Relaxed structures: Cmcm ScGe(111) on F-43m ScPtSb(110)

2 cells of ScGe(111) on 2 of ScPtSb(110), with [11-2] along [001]; the film is strained by +3.2% and −3.9% in the plane and +0.6% along its normal. The learned potential PET-MAD placed the film on the substrate, for up to three pairs of terminations. DFT then relaxed up to 6 Å on each side of the interface, with the rest of the substrate held and the rest of the film rigid, and the same atoms of each slab alone.

The interface (20 Ge, 20 Pt, 20 Sb and 40 Sc atoms), relaxed in r2SCAN+rVV10:
100
Lattice="0 6.3384 0 -8.9639 0 0 0 0 48" pbc="T T F"
Sb -6.72 6.236 6.947
Sb -2.238 6.236 6.947
Sc -6.72 3.084 7.227
Sc -2.238 3.084 7.227
Pt -8.963 1.497 7.31
Pt -4.481 1.497 7.31
Sb -4.482 3.183 9.379
Sb 0 3.183 9.379
Pt -6.726 4.739 9.376
Pt -2.244 4.739 9.376
Sc -8.963 6.318 9.36
Sc -4.481 6.318 9.36
Sb -6.723 0 11.611
Sb -2.241 0 11.611
Pt -4.482 1.585 11.611
Pt 0 1.585 11.611
Sc -6.723 3.169 11.611
Sc -2.241 3.169 11.611
Sc -4.482 0 13.852
Sc 0 0 13.852
Sb -4.482 3.169 13.852
Sb 0 3.169 13.852
Pt -6.723 4.754 13.852
Pt -2.241 4.754 13.852
Sb -6.723 0 16.093
Sb -2.241 0 16.093
Pt -4.482 1.585 16.093
Pt 0 1.585 16.093
Sc -6.723 3.169 16.093
Sc -2.241 3.169 16.093
Sc -4.482 0 18.334
Sc 0 0 18.334
Sb -4.482 3.169 18.334
Sb 0 3.169 18.334
Pt -6.723 4.754 18.334
Pt -2.241 4.754 18.334
Sb -6.723 0 20.575
Sb -2.241 0 20.575
Pt -4.482 1.585 20.575
Pt 0 1.585 20.575
Sc -6.723 3.169 20.575
Sc -2.241 3.169 20.575
Sb -4.471 3.176 22.806
Sb -0.013 3.167 22.809
Pt -6.724 4.757 22.79
Pt -2.241 4.75 22.844
Sc -4.474 6.333 22.809
Sc -0.009 6.327 22.804
Sb -6.731 0.028 25
Pt -4.457 1.574 25.004
Pt -0.031 1.556 25.009
Sc -6.728 3.174 24.999
Sc -2.236 3.163 25.128
Sb -2.237 6.29 25.112
Pt -6.699 4.826 27.132
Sc -4.492 0.046 27.233
Sb -8.854 3.115 27.283
Sb -4.605 3.087 27.328
Sc -0.005 6.335 27.291
Pt -2.236 4.672 27.49
Ge -6.736 6.197 29.337
Ge -2.317 0.446 29.374
Ge -2.196 3.049 29.55
Sc -4.231 4.849 29.75
Sc -8.639 1.798 29.903
Sc -4.812 1.773 30.177
Sc -0.386 5.014 30.267
Ge -6.744 3.805 30.42
Ge -0.406 0.929 32.269
Sc -2.329 2.906 32.29
Ge -4.878 4.12 32.257
Sc -6.832 6.077 32.28
Sc -3.062 6.117 32.858
Ge -5.026 1.693 32.995
Sc -7.563 2.938 32.998
Ge -0.585 4.872 33.055
Ge -3.104 2.082 34.847
Ge -7.586 5.251 34.847
Sc -0.597 0.857 34.971
Sc -5.079 4.026 34.971
Sc -5.884 0.925 35.612
Sc -1.402 4.094 35.612
Ge -7.864 2.869 35.736
Ge -3.382 6.038 35.736
Ge -1.464 0.091 37.505
Ge -5.946 3.26 37.505
Sc -3.442 2.022 37.641
Sc -7.924 5.191 37.641
Ge -6.169 0.871 38.341
Sc -8.704 2.087 38.27
Ge -1.687 4.041 38.341
Sc -4.222 5.256 38.27
Sc -1.785 0.051 40.249
Sc -6.267 3.221 40.249
Ge -4.346 1.179 40.334
Ge -8.829 4.349 40.334
Sc -6.979 0.056 40.803
Sc -2.498 3.225 40.803
Ge -8.884 1.977 41.105
Ge -4.402 5.146 41.105

The strained slab of Cmcm ScGe(111) alone (20 Ge and 20 Sc atoms), relaxed in r2SCAN+rVV10:
40
Lattice="0 6.3384 0 -8.9639 0 0 0 0 25.6" pbc="T T F"
Ge -2.161 2.993 6.97
Ge -6.643 6.162 6.97
Sc -8.557 1.747 7.279
Sc -4.075 4.916 7.279
Ge -2.208 0.607 7.693
Ge -6.69 3.776 7.693
Sc -4.763 1.755 7.854
Sc -0.281 4.924 7.854
Ge -0.342 0.945 9.751
Sc -2.291 2.883 9.806
Ge -4.824 4.115 9.751
Sc -6.773 6.052 9.806
Sc -7.559 2.955 10.434
Sc -3.077 6.124 10.434
Ge -5.047 1.715 10.586
Ge -0.565 4.885 10.586
Ge -3.137 2.087 12.353
Ge -7.619 5.256 12.353
Sc -0.63 0.861 12.477
Sc -5.112 4.031 12.477
Sc -5.916 0.929 13.119
Sc -1.434 4.099 13.119
Ge -7.897 2.873 13.243
Ge -3.415 6.043 13.243
Ge -1.496 0.095 15.011
Ge -5.978 3.265 15.011
Sc -3.474 2.027 15.147
Sc -7.957 5.196 15.147
Ge -6.201 0.876 15.848
Sc -8.736 2.092 15.776
Ge -1.72 4.045 15.848
Sc -4.254 5.261 15.776
Sc -1.818 0.056 17.756
Ge -4.379 1.184 17.84
Sc -6.3 3.225 17.756
Ge -8.861 4.354 17.84
Sc -7.012 0.06 18.309
Sc -2.53 3.23 18.309
Ge -8.917 1.982 18.612
Ge -4.435 5.151 18.612
